Relaxed structures from a DFT study of these cases:
- a 2-atom Ir cluster on bare C54-TiSi2(001)
- a single Ir adatom on bare C54-TiSi2(001)
- a 3-atom Ir cluster on bare C54-TiSi2(001)

They can include metastable forms and reference structures, such as a clean host or a free molecule. Learned potentials proposed many of the starting structures, and made any amorphous part.

A slab (Ir3Si64Ti32), relaxed in PBEsol with the first 48 atoms held:
99
Lattice="12.5473 0 0 -1.763 12.492 0 0 0 25" pbc="T T F"
Si 4.962 0.254 2
Ti 2.242 0.781 2
Si 12.07 1.307 2
Si 9.447 1.816 2
Ti 6.727 2.342 2
Si 4.008 2.869 2
Si 1.384 3.377 2
Ti 11.212 3.904 2
Si 8.493 4.43 2
Si 5.869 4.938 2
Ti 3.15 5.465 2
Si 0.43 5.992 2
Si 10.354 6.5 2
Ti 7.634 7.027 2
Si 4.915 7.553 2
Si 2.292 8.062 2
Ti -0.428 8.588 2
Si 9.4 9.115 2
Si 6.776 9.623 2
Ti 4.057 10.15 2
Si 1.338 10.676 2
Si -1.286 11.184 2
Ti 8.542 11.711 2
Si 5.822 12.238 2
Ti 0 0 4.127
Si 9.828 0.527 4.127
Si 7.204 1.035 4.127
Ti 4.485 1.562 4.127
Si 1.765 2.088 4.127
Si 11.689 2.596 4.127
Ti 8.97 3.123 4.127
Si 6.25 3.65 4.127
Si 3.627 4.158 4.127
Ti 0.907 4.684 4.127
Si 10.735 5.211 4.127
Si 8.111 5.719 4.127
Ti 5.392 6.246 4.127
Si 2.673 6.773 4.127
Si 0.049 7.281 4.127
Ti 9.877 7.807 4.127
Si 7.158 8.334 4.127
Si 4.534 8.842 4.127
Ti 1.814 9.369 4.127
Si -0.905 9.896 4.127
Si 9.019 10.404 4.127
Ti 6.299 10.93 4.127
Si 3.58 11.457 4.127
Si 0.956 11.965 4.127
Si 8.165 1.861 6.201
Si 5.287 2.678 6.239
Si 0.098 3.52 6.209
Ti 3.576 7.85 6.216
Ti 8.085 9.368 6.199
Si 5.377 9.927 6.207
Ti 0.055 10.915 6.204
Ti 6.264 0.041 6.34
Si 3.592 0.502 6.259
Si 0.95 0.959 6.289
Si 9.8 4.267 6.256
Si 4.393 5.316 6.294
Si 1.86 5.766 6.298
Ti 11.648 6.249 6.289
Si 8.941 6.829 6.305
Si 6.291 7.283 6.279
Si 0.876 8.311 6.254
Si 10.823 8.782 6.297
Si 2.751 10.378 6.255
Si 9.894 11.404 6.251
Si 7.264 11.899 6.299
Ti 10.787 1.53 6.389
Ti 2.689 3.136 6.405
Ti 7.156 4.702 6.407
Ir 8.837 3.003 8.149
Ir 11.344 4.005 8.105
Si 6.587 2.22 8.208
Ti 5.853 8.719 8.325
Si 0.376 9.528 8.291
Si 4.888 11.004 8.328
Si 3.247 1.508 8.415
Ti 4.818 4.049 8.382
Si 1.082 4.746 8.401
Si 8.523 8.16 8.439
Si 3.216 9.161 8.366
Ti 10.366 10.025 8.398
Si 7.743 10.537 8.399
Ti 2.163 11.577 8.363
Si -0.426 12.129 8.368
Si 9.566 12.453 8.434
Ti 0.593 2.161 8.478
Ti 9.265 5.645 8.498
Si 4.117 6.716 8.461
Ti 1.498 7.22 8.462
Ti 8.483 0.437 8.562
Si 6.649 6.479 8.581
Si -0.809 6.309 8.901
Si 10.62 1.993 9.297
Ir 7.013 4.408 9.288
Si 5.844 0.384 9.377
Si 2.631 3.41 9.544
